Relaxed structures from a DFT study of these cases:
- MoO2Cl2 adsorbed on a full inhibitor layer of butylamine (bound by BuNH2 + OH* → C4H10N* + H2O; 3.6 per nm²) on amorphous Al2O3 with 7.2 OH per nm²
- the reaction O-H* + MoO2Cl2 → O-MoO2Cl* + HCl at a full inhibitor layer of butylamine (bound by BuNH2 + OH* → C4H10N* + H2O; 3.6 per nm²) on amorphous Al2O3 with 7.2 OH per nm²
- the reaction [C4H10N]* + MoO2Cl2 → Cl* + [C4H10N]MoO2Cl at a full inhibitor layer of butylamine (bound by BuNH2 + OH* → C4H10N* + H2O; 3.6 per nm²) on amorphous Al2O3 with 7.2 OH per nm²
- MoO2Cl2 adsorbed on a full inhibitor layer of butylamine (bound by BuNH2 + OH* → C4H10N* + H2O; 3.6 per nm²), less one molecule per cell, on amorphous Al2O3 with 7.2 OH per nm²
- the reaction O-H* + MoO2Cl2 → O-MoO2Cl* + HCl at a full inhibitor layer of butylamine (bound by BuNH2 + OH* → C4H10N* + H2O; 3.6 per nm²), less one molecule per cell, on amorphous Al2O3 with 7.2 OH per nm²
- the reaction [C4H10N]* + MoO2Cl2 → Cl* + [C4H10N]MoO2Cl* at a full inhibitor layer of butylamine (bound by BuNH2 + OH* → C4H10N* + H2O; 3.6 per nm²), less one molecule per cell, on amorphous Al2O3 with 7.2 OH per nm²

They can include metastable forms and reference structures, such as a clean host or a free molecule. Learned potentials proposed many of the starting structures, and made any amorphous part.

A slab (Al36C12H41N3O58), relaxed in r2SCAN+rVV10 with the first 52 atoms held:
150
Lattice="10.3634 0 0 -0.0736 10.699 0 0 0 30" pbc="T T F"
H 0.559 4.656 6
H 9.607 0.713 6.199
H 5.632 10.403 6.731
O 0.467 5.129 6.829
O 9.748 10.666 6.761
H 9.216 6.821 7.071
O 5.081 10.394 7.52
H 5.85 3.325 7.611
H 1.074 0.032 7.696
O 8.667 6.339 7.703
O 9.895 2.857 7.856
O 7.309 9.059 7.923
O 7.394 1.112 8.008
O 5.21 2.731 8.013
O 2.407 3.369 8.13
Al 9.449 4.684 8.081
Al 1.776 5.05 8.104
O 2.843 6.349 8.106
Al 8.641 10.293 8.097
O 1.708 0.529 8.281
Al 1.059 2.227 8.485
Al 5.694 1.061 8.626
O 7.882 4.029 8.639
O 9.609 8.793 8.656
Al 8.473 2.212 8.85
Al 5.698 9.097 8.78
Al 8.071 7.672 8.858
O 3.776 9.044 9.201
Al 3.864 3.176 9.336
O 0.419 4.942 9.326
O 9.387 0.712 9.424
Al 3.141 7.388 9.432
O 4.031 1.361 9.509
O 6.329 7.542 9.528
Al 2.936 10.63 9.5
O 5.972 10.427 9.972
Al 6.879 4.149 10.114
O 0.801 2.328 10.245
O 5.134 4.168 10.174
Al 10.305 8.272 10.16
O 1.593 7.613 10.329
O 9.011 7.104 10.36
O 7.605 2.534 10.503
O 2.728 4.054 10.619
Al 0.226 0.58 10.739
O 4.096 6.629 10.674
Al 0.954 4.024 10.781
O 1.936 10.629 10.955
O 7.274 5.504 11.122
Al 5.875 6.843 11.183
O 9.971 9.604 11.252
Al 4.009 4.947 11.604
Al 8.875 5.945 11.69
Al 5.941 10.126 11.664
O 10.108 4.637 11.936
Al 8.14 1.675 12.005
Al 1.965 7.242 12.114
O 9.874 1.361 12.225
O 6.336 8.392 12.161
O 7.335 0.221 12.377
O 5.281 5.899 12.585
Al 2.584 10.406 12.627
O 4.482 10.586 12.585
O 4.55 3.496 12.683
O 2.535 5.682 12.723
O 0.282 7.539 12.85
O 2.813 8.572 12.879
Al 10.047 9.229 12.926
O 2.385 1.423 13.219
O 7.544 2.756 13.367
O 8.671 5.947 13.461
O 0.938 10.217 13.524
Al 0.577 1.232 13.844
Al 3.489 2.598 13.76
Al 5.914 3.297 13.771
Al 9.941 4.567 13.793
Al 7.051 8.592 13.784
O 0.46 3.035 14.097
O 8.761 8.995 14.125
Al 5.005 0.092 14.325
Al 5.261 6.197 14.256
O 5.003 1.878 14.545
H 1.325 3.323 14.541
Al 2.448 5.47 14.643
O 9.301 1.025 14.741
O 0.685 5.599 14.665
Al -0.019 7.22 14.748
O 6.629 7.174 14.723
Al 2.871 8.425 14.685
O 6.461 9.992 14.734
O 2.806 3.771 14.807
O 6.143 4.717 14.847
O 3.73 6.792 14.842
Al 8.391 2.5 14.959
Al 7.763 5.701 14.993
O 3.663 9.909 15.102
O 8.764 4.168 15.223
O 1.339 8.075 15.405
Al 8.08 10.523 15.352
H 2.297 0.427 15.693
N 1.354 0.817 15.806
H 0.719 10.689 16.017
O 7.375 1.558 16.087
N 8.944 6.805 16.083
H 6.436 1.712 16.228
H 8.497 7.689 16.336
H 2.023 2.523 16.782
N 2.377 5.552 16.756
O 8.549 9.713 16.809
H 4.369 4.903 16.877
C 1.311 1.715 16.969
H 0.314 2.169 17.015
H 1.732 4.811 17.003
H 1.922 6.434 16.987
H 4.102 1.633 17.055
H 10.119 5.403 17.11
H 4.13 7.459 17.126
C 9.448 6.228 17.357
C 3.64 5.41 17.518
H 8.283 10.105 17.641
H 2.871 10.162 17.588
H 6.236 6.257 17.689
H 0.54 7.783 17.678
H 8.617 5.775 17.916
H 6.139 8.725 17.928
C 4.155 1.176 18.047
C 4.173 6.761 17.967
H 5.085 0.603 18.098
C 10.131 7.255 18.25
C 2.954 0.277 18.32
C 1.612 1.011 18.291
H 3.487 4.765 18.39
H 0.809 0.291 18.493
C 5.608 6.703 18.47
H 9.402 8.027 18.514
H 3.521 7.168 18.75
H 4.222 1.987 18.779
C 6.14 8.087 18.815
H 1.579 1.755 19.096
H 7.164 8.042 19.193
H 1.109 5.903 19.263
H 5.677 6.038 19.338
H 2.996 10.504 19.301
C 0.351 6.653 19.52
H 5.519 8.564 19.578
H 1.736 8.279 19.886
H 9.931 6.113 20.066
C 0.968 7.715 20.421
H 0.211 8.432 20.75
H 1.427 7.281 21.311

A slab (Al36C12H41N3O58), relaxed in r2SCAN+rVV10 with the first 52 atoms held:
150
Lattice="10.3634 0 0 -0.0736 10.699 0 0 0 30" pbc="T T F"
H 0.559 4.656 6
H 9.607 0.713 6.199
H 5.632 10.403 6.731
O 0.467 5.129 6.829
O 9.748 10.666 6.761
H 9.216 6.821 7.071
O 5.081 10.394 7.52
H 5.85 3.325 7.611
H 1.074 0.032 7.696
O 8.667 6.339 7.703
O 9.895 2.857 7.856
O 7.309 9.059 7.923
O 7.394 1.112 8.008
O 5.21 2.731 8.013
O 2.407 3.369 8.13
Al 9.449 4.684 8.081
Al 1.776 5.05 8.104
O 2.843 6.349 8.106
Al 8.641 10.293 8.097
O 1.708 0.529 8.281
Al 1.059 2.227 8.485
Al 5.694 1.061 8.626
O 7.882 4.029 8.639
O 9.609 8.793 8.656
Al 8.473 2.212 8.85
Al 5.698 9.097 8.78
Al 8.071 7.672 8.858
O 3.776 9.044 9.201
Al 3.864 3.176 9.336
O 0.419 4.942 9.326
O 9.387 0.712 9.424
Al 3.141 7.388 9.432
O 4.031 1.361 9.509
O 6.329 7.542 9.528
Al 2.936 10.63 9.5
O 5.972 10.427 9.972
Al 6.879 4.149 10.114
O 0.801 2.328 10.245
O 5.134 4.168 10.174
Al 10.305 8.272 10.16
O 1.593 7.613 10.329
O 9.011 7.104 10.36
O 7.605 2.534 10.503
O 2.728 4.054 10.619
Al 0.226 0.58 10.739
O 4.096 6.629 10.674
Al 0.954 4.024 10.781
O 1.936 10.629 10.955
O 7.274 5.504 11.122
Al 5.875 6.843 11.183
O 9.971 9.604 11.252
Al 4.009 4.947 11.604
Al 8.875 5.942 11.686
Al 5.939 10.127 11.664
O 10.114 4.642 11.936
Al 8.14 1.673 12.002
Al 1.968 7.247 12.119
O 9.874 1.362 12.223
O 6.333 8.392 12.16
O 7.34 0.217 12.369
O 5.282 5.897 12.583
Al 2.584 10.412 12.628
O 4.483 10.593 12.584
O 4.548 3.494 12.683
O 2.537 5.685 12.726
O 0.29 7.544 12.867
O 2.814 8.58 12.884
Al 10.047 9.232 12.929
O 2.385 1.43 13.214
O 7.54 2.753 13.362
O 8.673 5.945 13.453
O 0.939 10.221 13.527
Al 0.58 1.236 13.84
Al 3.489 2.6 13.765
Al 5.914 3.303 13.768
Al 9.948 4.575 13.795
Al 7.051 8.597 13.781
O 0.462 3.041 14.085
O 8.758 9.004 14.126
Al 5.001 0.099 14.325
Al 5.261 6.206 14.251
H 1.326 3.329 14.534
O 5.004 1.885 14.555
Al 2.456 5.476 14.647
O 9.302 1.024 14.74
O 0.695 5.601 14.68
O 6.632 7.178 14.718
Al 2.871 8.445 14.694
O 6.458 9.999 14.726
O 2.805 3.776 14.808
O 6.143 4.723 14.841
O 3.73 6.812 14.832
Al -0.002 7.224 14.766
Al 8.391 2.499 14.95
Al 7.763 5.702 14.981
O 3.654 9.933 15.104
O 8.765 4.168 15.215
Al 8.078 10.521 15.35
O 1.349 8.079 15.43
H 2.305 0.521 15.772
N 1.339 0.863 15.811
H 0.808 0.015 16.015
O 7.365 1.567 16.079
N 8.948 6.793 16.076
H 6.417 1.719 16.155
H 8.504 7.673 16.351
H 0.152 2.235 16.832
H 1.865 2.626 16.782
N 2.492 5.581 16.786
O 8.527 9.709 16.815
C 1.154 1.805 16.922
H 4.465 6.16 16.946
H 2.109 6.498 17.013
H 4.2 4.428 17.065
H 10.171 5.4 17.06
H 1.846 4.888 17.152
C 9.441 6.167 17.329
C 3.823 5.401 17.393
H 8.225 10.098 17.636
H 8.621 5.629 17.828
H 0.459 7.74 17.817
H 6.232 6.921 17.954
C 1.328 1.173 18.294
C 10.029 7.167 18.311
H 0.629 0.331 18.385
H 2.337 0.749 18.36
H 9.259 7.902 18.569
H 9.782 3.315 18.659
C 3.895 5.524 18.907
H 5.866 4.651 18.999
C 6.109 6.799 19.034
H 3.402 6.453 19.22
H 1.803 2.995 19.337
H 0.952 5.762 19.32
C 1.102 2.157 19.44
H 3.342 4.702 19.377
C 5.344 5.529 19.402
H 5.586 7.686 19.403
H 9.319 1.866 19.549
C 10.037 2.691 19.518
H 7.109 6.795 19.473
C 0.181 6.5 19.578
H 9.733 5.929 20.046
H 1.548 8.092 20.118
H 1.357 1.668 20.385
H 9.89 3.297 20.413
H 5.35 5.412 20.49
C 0.746 7.504 20.572
H -0.028 8.205 20.895
H 1.148 7.016 21.462

A slab (Al36C12H41N3O58), relaxed in r2SCAN+rVV10 with the first 52 atoms held:
150
Lattice="10.3634 0 0 -0.0736 10.699 0 0 0 30" pbc="T T F"
H 0.559 4.656 6
H 9.607 0.713 6.199
H 5.632 10.403 6.731
O 0.467 5.129 6.829
O 9.748 10.666 6.761
H 9.216 6.821 7.071
O 5.081 10.394 7.52
H 5.85 3.325 7.611
H 1.074 0.032 7.696
O 8.667 6.339 7.703
O 9.895 2.857 7.856
O 7.309 9.059 7.923
O 7.394 1.112 8.008
O 5.21 2.731 8.013
O 2.407 3.369 8.13
Al 9.449 4.684 8.081
Al 1.776 5.05 8.104
O 2.843 6.349 8.106
Al 8.641 10.293 8.097
O 1.708 0.529 8.281
Al 1.059 2.227 8.485
Al 5.694 1.061 8.626
O 7.882 4.029 8.639
O 9.609 8.793 8.656
Al 8.473 2.212 8.85
Al 5.698 9.097 8.78
Al 8.071 7.672 8.858
O 3.776 9.044 9.201
Al 3.864 3.176 9.336
O 0.419 4.942 9.326
O 9.387 0.712 9.424
Al 3.141 7.388 9.432
O 4.031 1.361 9.509
O 6.329 7.542 9.528
Al 2.936 10.63 9.5
O 5.972 10.427 9.972
Al 6.879 4.149 10.114
O 0.801 2.328 10.245
O 5.134 4.168 10.174
Al 10.305 8.272 10.16
O 1.593 7.613 10.329
O 9.011 7.104 10.36
O 7.605 2.534 10.503
O 2.728 4.054 10.619
Al 0.226 0.58 10.739
O 4.096 6.629 10.674
Al 0.954 4.024 10.781
O 1.936 10.629 10.955
O 7.274 5.504 11.122
Al 5.875 6.843 11.183
O 9.971 9.604 11.252
Al 4.009 4.947 11.604
Al 8.875 5.939 11.684
Al 5.937 10.129 11.664
O 10.113 4.638 11.933
Al 8.139 1.675 12.006
Al 1.973 7.247 12.118
O 9.873 1.359 12.226
O 6.331 8.396 12.157
O 7.333 0.222 12.375
O 5.28 5.901 12.585
Al 2.586 10.411 12.629
O 4.482 10.594 12.588
O 4.552 3.495 12.684
O 2.543 5.689 12.73
O 0.291 7.547 12.863
O 2.82 8.577 12.888
Al 10.047 9.235 12.927
O 2.386 1.429 13.217
O 7.543 2.753 13.37
O 8.67 5.938 13.449
O 0.942 10.22 13.527
Al 0.579 1.233 13.844
Al 3.492 2.6 13.764
Al 5.916 3.304 13.774
Al 9.942 4.571 13.792
Al 7.049 8.603 13.778
O 0.458 3.038 14.089
O 8.755 9.015 14.119
Al 5.006 0.1 14.328
Al 5.261 6.207 14.255
H 1.323 3.329 14.531
O 5.007 1.885 14.557
O 9.306 1.024 14.748
Al 2.456 5.472 14.652
O 0.694 5.596 14.665
Al 0.011 7.221 14.749
O 6.634 7.181 14.71
Al 2.879 8.439 14.697
O 6.462 9.999 14.736
O 2.807 3.773 14.809
O 6.143 4.726 14.845
O 3.736 6.805 14.86
Al 8.394 2.499 14.96
Al 7.762 5.708 14.98
O 3.662 9.928 15.111
O 8.764 4.171 15.222
O 1.353 8.076 15.428
Al 8.091 10.511 15.352
H 2.319 0.502 15.724
N 1.356 0.849 15.804
H 0.832 0.001 16.027
N 8.961 6.817 16.047
O 7.379 1.561 16.095
H 6.432 1.714 16.184
H 8.531 7.709 16.308
H 1.809 2.679 16.679
N 2.411 5.599 16.77
O 8.553 9.686 16.809
C 1.236 1.782 16.93
H 2.14 6.567 16.945
H 0.183 2.077 17.016
H 4.482 5.71 16.995
H 1.642 5.023 17.101
H 9.951 5.284 17.068
H 3.768 4.152 17.348
C 9.45 6.225 17.308
C 3.64 5.227 17.496
H 3.496 8.137 17.545
H 8.27 10.064 17.64
H 7.523 5.385 17.719
H 10.178 6.898 17.776
H 2.766 0.894 18.138
C 1.721 1.208 18.253
C 8.3 5.938 18.267
H 1.151 0.299 18.485
H 7.846 6.887 18.576
C 3.382 8.127 18.631
H 2.313 8.046 18.856
C 3.664 5.592 18.982
H 5.224 7.066 18.954
H 3.72 9.104 18.985
H 2.172 3.108 19.148
H 9.07 4.143 19.155
C 4.179 7.001 19.282
C 1.607 2.203 19.4
H 2.657 5.466 19.402
H 0.561 2.517 19.505
H 4.302 4.871 19.504
C 8.702 5.119 19.49
H 0.339 5.906 19.831
H 7.809 4.918 20.091
C 9.755 5.794 20.361
H 4.189 7.142 20.368
H 3.161 1.352 20.65
C 2.108 1.641 20.723
H 9.428 6.792 20.666
H 1.542 0.749 21.005
H 9.953 5.215 21.265
H 2.015 2.366 21.533

A slab (Al36C12Cl2H41MoN3O60), relaxed in r2SCAN+rVV10 with the first 52 atoms held:
155
Lattice="10.3634 0 0 -0.0736 10.699 0 0 0 27.5" pbc="T T F"
H 0.559 4.656 6
H 9.607 0.713 6.199
H 5.632 10.403 6.731
O 0.467 5.129 6.829
O 9.748 10.666 6.761
H 9.216 6.821 7.071
O 5.081 10.394 7.52
H 5.85 3.325 7.611
H 1.074 0.032 7.696
O 8.667 6.339 7.703
O 9.895 2.857 7.856
O 7.309 9.059 7.923
O 7.394 1.112 8.008
O 5.21 2.731 8.013
O 2.407 3.369 8.13
Al 9.449 4.684 8.081
Al 1.776 5.05 8.104
O 2.843 6.349 8.106
Al 8.641 10.293 8.097
O 1.708 0.529 8.281
Al 1.059 2.227 8.485
Al 5.694 1.061 8.626
O 7.882 4.029 8.639
O 9.609 8.793 8.656
Al 8.473 2.212 8.85
Al 5.698 9.097 8.78
Al 8.071 7.672 8.858
O 3.776 9.044 9.201
Al 3.864 3.176 9.336
O 0.419 4.942 9.326
O 9.387 0.712 9.424
Al 3.141 7.388 9.432
O 4.031 1.361 9.509
O 6.329 7.542 9.528
Al 2.936 10.63 9.5
O 5.972 10.427 9.972
Al 6.879 4.149 10.114
O 0.801 2.328 10.245
O 5.134 4.168 10.174
Al 10.305 8.272 10.16
O 1.593 7.613 10.329
O 9.011 7.104 10.36
O 7.605 2.534 10.503
O 2.728 4.054 10.619
Al 0.226 0.58 10.739
O 4.096 6.629 10.674
Al 0.954 4.024 10.781
O 1.936 10.629 10.955
O 7.274 5.504 11.122
Al 5.875 6.843 11.183
O 9.971 9.604 11.252
Al 4.009 4.947 11.604
Al 8.874 5.939 11.694
Al 5.951 10.156 11.668
O 10.1 4.619 11.946
Al 8.165 1.755 12.068
Al 1.962 7.23 12.113
O 6.345 8.411 12.124
O 9.894 1.352 12.223
O 7.247 0.35 12.458
O 5.277 5.918 12.589
Al 2.551 10.397 12.603
O 4.442 10.553 12.572
O 4.613 3.494 12.691
O 2.527 5.673 12.71
O 0.268 7.537 12.849
O 2.81 8.568 12.893
Al 10.043 9.225 12.925
O 2.398 1.409 13.233
O 7.687 2.857 13.412
O 8.65 5.96 13.465
O 0.94 10.206 13.531
Al 3.515 2.605 13.734
Al 6.018 3.279 13.77
Al 9.868 4.537 13.806
Al 7 8.497 13.761
Al 0.583 1.222 13.858
O 8.679 9.052 14.057
O 0.376 3.003 14.211
Al 5.002 0.09 14.264
Al 5.243 6.129 14.275
O 5.011 1.852 14.525
H 1.274 3.306 14.597
O 0.667 5.559 14.642
O 9.311 0.988 14.698
Al 2.423 5.434 14.671
O 6.597 7.132 14.734
Al -0.005 7.169 14.737
Al 2.87 8.334 14.676
O 6.37 9.888 14.678
O 2.761 3.741 14.753
O 3.713 6.746 14.824
O 6.139 4.688 14.864
Al 7.75 5.707 15.029
Al 7.981 10.549 15.062
O 3.711 9.84 15.159
Al 8.645 2.523 15.291
O 8.763 4.251 15.302
O 1.334 8.054 15.371
H 2.104 0.126 15.675
N 1.386 0.829 15.842
O 7.212 1.514 15.847
H 6.265 1.72 15.809
N 8.941 6.885 16.051
H 0.614 0.289 16.228
H 4.063 9.531 16.23
H 8.45 7.752 16.257
H 2.848 2.126 16.591
N 2.455 5.537 16.768
O 8.323 10.136 16.814
C 1.893 1.71 16.92
H 1.199 2.547 17.025
H 4.51 5.782 16.966
H 2.214 6.494 17.029
H 1.72 4.946 17.15
O 9.208 2.194 17.162
H 3.938 4.127 17.195
H 10.156 5.587 17.167
C 3.732 5.176 17.429
C 9.46 6.404 17.366
H 0.559 7.962 17.607
Cl 4.449 8.806 17.603
Mo 8.306 0.868 17.91
H 8.64 5.963 17.941
H 6.436 4.959 17.975
H 2.84 0.205 18.115
C 2.069 0.972 18.238
C 10.11 7.508 18.185
H 9.375 8.304 18.353
H 1.142 0.443 18.488
Cl 6.264 1.43 18.742
H 6.288 6.511 18.816
C 3.734 5.432 18.926
C 6.295 5.426 18.956
H 3.277 2.537 19.084
H 0.865 3.389 19.077
H 3.618 6.51 19.085
O 9.149 0.421 19.293
C 2.439 1.902 19.392
H 2.869 4.941 19.382
H 0.918 6.148 19.374
C 0.271 7.019 19.528
H 5.011 3.848 19.642
C 5.007 4.942 19.614
H 7.162 5.162 19.565
H 1.904 8.435 19.673
C 1.276 2.764 19.875
H 9.798 6.668 20.144
H 2.81 1.301 20.226
H 0.462 2.135 20.241
C 1.045 8.106 20.263
H 0.411 8.978 20.441
H 1.58 3.427 20.688
H 4.985 5.273 20.656
H 1.414 7.755 21.229

A slab (Al36C12ClH40MoN3O60), relaxed in r2SCAN+rVV10 with the first 52 atoms held:
153
Lattice="10.3634 0 0 -0.0736 10.699 0 0 0 27.5" pbc="T T F"
H 0.559 4.656 6
H 9.607 0.713 6.199
H 5.632 10.403 6.731
O 0.467 5.129 6.829
O 9.748 10.666 6.761
H 9.216 6.821 7.071
O 5.081 10.394 7.52
H 5.85 3.325 7.611
H 1.074 0.032 7.696
O 8.667 6.339 7.703
O 9.895 2.857 7.856
O 7.309 9.059 7.923
O 7.394 1.112 8.008
O 5.21 2.731 8.013
O 2.407 3.369 8.13
Al 9.449 4.684 8.081
Al 1.776 5.05 8.104
O 2.843 6.349 8.106
Al 8.641 10.293 8.097
O 1.708 0.529 8.281
Al 1.059 2.227 8.485
Al 5.694 1.061 8.626
O 7.882 4.029 8.639
O 9.609 8.793 8.656
Al 8.473 2.212 8.85
Al 5.698 9.097 8.78
Al 8.071 7.672 8.858
O 3.776 9.044 9.201
Al 3.864 3.176 9.336
O 0.419 4.942 9.326
O 9.387 0.712 9.424
Al 3.141 7.388 9.432
O 4.031 1.361 9.509
O 6.329 7.542 9.528
Al 2.936 10.63 9.5
O 5.972 10.427 9.972
Al 6.879 4.149 10.114
O 0.801 2.328 10.245
O 5.134 4.168 10.174
Al 10.305 8.272 10.16
O 1.593 7.613 10.329
O 9.011 7.104 10.36
O 7.605 2.534 10.503
O 2.728 4.054 10.619
Al 0.226 0.58 10.739
O 4.096 6.629 10.674
Al 0.954 4.024 10.781
O 1.936 10.629 10.955
O 7.274 5.504 11.122
Al 5.875 6.843 11.183
O 9.971 9.604 11.252
Al 4.009 4.947 11.604
Al 8.873 5.942 11.69
Al 5.95 10.167 11.673
O 10.101 4.625 11.946
Al 8.165 1.75 12.063
Al 1.956 7.231 12.108
O 6.337 8.41 12.123
O 9.893 1.363 12.218
O 7.277 0.33 12.464
O 5.275 5.919 12.591
Al 2.564 10.392 12.624
O 4.451 10.58 12.553
O 4.607 3.497 12.689
O 2.527 5.677 12.715
O 0.259 7.535 12.855
O 2.8 8.555 12.873
Al 10.032 9.226 12.923
O 2.376 1.428 13.206
O 7.677 2.848 13.419
O 8.638 5.959 13.458
O 0.928 10.205 13.528
Al 3.506 2.601 13.727
Al 0.585 1.224 13.846
Al 6.001 3.274 13.772
Al 9.866 4.545 13.801
Al 6.976 8.501 13.761
O 8.659 9.052 14.048
O 0.364 3.008 14.212
Al 4.933 0.065 14.292
Al 5.226 6.137 14.274
O 5.004 1.851 14.524
H 1.26 3.31 14.599
Al 2.42 5.444 14.645
O 0.662 5.56 14.642
O 9.307 0.991 14.685
O 2.762 3.749 14.748
O 6.581 7.137 14.747
Al 0 7.173 14.734
Al 2.862 8.39 14.676
O 6.341 9.888 14.682
O 6.126 4.693 14.863
O 3.706 6.765 14.855
Al 7.738 5.708 15.011
Al 7.957 10.566 15.009
O 3.59 9.907 15.073
Al 8.627 2.529 15.239
O 8.753 4.257 15.297
O 1.336 8.036 15.395
H 2.169 0.159 15.588
N 1.408 0.813 15.807
O 7.206 1.52 15.839
H 6.255 1.709 15.757
N 8.932 6.891 16.039
H 0.673 0.211 16.177
H 8.449 7.767 16.227
H 2.814 2.152 16.573
N 2.403 5.498 16.76
O 8.312 10.136 16.778
C 1.9 1.659 16.913
H 4.466 5.689 16.945
H 2.115 6.444 17.011
O 9.208 2.206 17.139
H 1.164 2.442 17.107
H 1.667 4.877 17.087
H 10.108 5.582 17.183
H 3.844 4.08 17.263
C 3.664 5.143 17.443
C 9.42 6.41 17.363
H 0.546 7.937 17.633
H 2.968 0.123 17.94
Mo 8.328 0.865 17.87
H 8.585 5.983 17.928
H 6.371 4.928 18.004
C 2.184 0.853 18.173
C 10.069 7.508 18.191
H 9.351 8.327 18.323
H 1.291 0.279 18.451
Cl 6.282 1.381 18.756
H 6.274 6.483 18.846
C 3.678 5.462 18.93
H 3.431 2.375 19.033
C 6.24 5.397 18.983
H 3.59 6.549 19.058
O 9.193 0.407 19.241
H 1.037 3.231 19.2
C 2.611 1.722 19.354
H 2.798 5.019 19.406
H 0.806 6.14 19.439
C 4.935 4.959 19.639
H 7.096 5.109 19.596
C 0.164 7.021 19.559
H 4.911 3.865 19.681
H 1.806 8.418 19.781
C 1.476 2.556 19.941
H 3.028 1.082 20.138
H 9.66 6.685 20.138
H 0.673 1.911 20.302
C 0.913 8.102 20.327
H 0.286 8.987 20.462
H 4.913 5.304 20.676
H 1.823 3.166 20.778
H 1.228 7.755 21.313

A slab (Al36C12H41N3O58), relaxed in r2SCAN+rVV10 with the first 52 atoms held:
150
Lattice="10.3634 0 0 -0.0736 10.699 0 0 0 30" pbc="T T F"
H 0.559 4.656 6
H 9.607 0.713 6.199
H 5.632 10.403 6.731
O 0.467 5.129 6.829
O 9.748 10.666 6.761
H 9.216 6.821 7.071
O 5.081 10.394 7.52
H 5.85 3.325 7.611
H 1.074 0.032 7.696
O 8.667 6.339 7.703
O 9.895 2.857 7.856
O 7.309 9.059 7.923
O 7.394 1.112 8.008
O 5.21 2.731 8.013
O 2.407 3.369 8.13
Al 9.449 4.684 8.081
Al 1.776 5.05 8.104
O 2.843 6.349 8.106
Al 8.641 10.293 8.097
O 1.708 0.529 8.281
Al 1.059 2.227 8.485
Al 5.694 1.061 8.626
O 7.882 4.029 8.639
O 9.609 8.793 8.656
Al 8.473 2.212 8.85
Al 5.698 9.097 8.78
Al 8.071 7.672 8.858
O 3.776 9.044 9.201
Al 3.864 3.176 9.336
O 0.419 4.942 9.326
O 9.387 0.712 9.424
Al 3.141 7.388 9.432
O 4.031 1.361 9.509
O 6.329 7.542 9.528
Al 2.936 10.63 9.5
O 5.972 10.427 9.972
Al 6.879 4.149 10.114
O 0.801 2.328 10.245
O 5.134 4.168 10.174
Al 10.305 8.272 10.16
O 1.593 7.613 10.329
O 9.011 7.104 10.36
O 7.605 2.534 10.503
O 2.728 4.054 10.619
Al 0.226 0.58 10.739
O 4.096 6.629 10.674
Al 0.954 4.024 10.781
O 1.936 10.629 10.955
O 7.274 5.504 11.122
Al 5.875 6.843 11.183
O 9.971 9.604 11.252
Al 4.009 4.947 11.604
Al 8.876 5.94 11.686
Al 5.937 10.127 11.664
O 10.107 4.63 11.933
Al 8.14 1.673 12.007
Al 1.969 7.244 12.113
O 9.875 1.36 12.229
O 6.329 8.395 12.159
O 7.33 0.223 12.376
O 5.281 5.899 12.585
Al 2.584 10.407 12.629
O 4.48 10.589 12.587
O 4.551 3.493 12.684
O 2.539 5.686 12.722
O 0.279 7.542 12.843
O 2.814 8.571 12.886
Al 10.044 9.235 12.926
O 2.387 1.425 13.229
O 7.546 2.751 13.373
O 8.669 5.935 13.453
O 0.94 10.215 13.525
Al 3.49 2.603 13.769
Al 5.915 3.296 13.775
Al 9.937 4.561 13.79
Al 7.044 8.598 13.78
Al 0.58 1.226 13.855
O 0.46 3.031 14.102
O 8.752 9.007 14.117
Al 5 0.095 14.33
Al 5.26 6.196 14.257
H 1.32 3.327 14.546
O 5.003 1.88 14.557
Al 2.454 5.478 14.645
O 0.689 5.592 14.65
Al -0.012 7.213 14.721
O 6.629 7.175 14.714
Al 2.869 8.426 14.696
O 6.456 9.994 14.738
O 9.304 1.019 14.755
O 2.818 3.785 14.813
O 6.143 4.717 14.848
O 3.734 6.795 14.848
Al 8.392 2.494 14.966
Al 7.76 5.701 14.988
O 3.656 9.914 15.106
O 8.765 4.166 15.229
O 1.333 8.066 15.407
Al 8.082 10.511 15.359
H 2.277 0.357 15.665
N 1.365 0.811 15.804
N 8.956 6.821 16.038
H 0.762 0.033 16.078
O 7.377 1.552 16.098
H 6.434 1.708 16.213
H 8.521 7.715 16.28
H 2.15 2.546 16.639
N 2.291 5.627 16.759
O 8.542 9.676 16.81
C 1.464 1.746 16.934
H 1.741 6.48 16.86
H 1.684 4.848 16.989
H 0.479 2.203 17.086
H 9.963 5.334 17.119
H 4.257 7.57 17.097
H 4.271 5.114 17.25
C 9.467 6.288 17.316
H 8.287 10.06 17.649
C 3.437 5.672 17.693
H 10.202 6.985 17.734
H 7.577 5.436 17.833
H 2.798 0.425 17.949
C 3.859 7.1 18
C 1.965 1.085 18.215
C 8.336 6.075 18.307
H 2.975 7.684 18.29
H 5.985 8.859 18.277
H 7.856 7.042 18.496
H 1.179 0.442 18.631
H 3.174 5.169 18.63
H 3.282 2.654 18.844
H 1.008 3.692 18.881
H 5.697 6.448 18.897
C 4.906 7.175 19.104
C 5.512 8.568 19.22
C 2.437 2.092 19.26
H 9.13 4.422 19.428
H 4.742 9.312 19.444
C 8.766 5.436 19.624
C 1.353 3.065 19.707
H 0.416 6.246 19.826
H 6.264 8.618 20.01
H 2.824 1.554 20.131
H 0.479 2.532 20.094
H 4.458 6.876 20.059
H 7.884 5.323 20.264
C 9.833 6.229 20.371
H 1.711 3.734 20.493
H 9.517 7.266 20.515
H 10.031 5.798 21.354
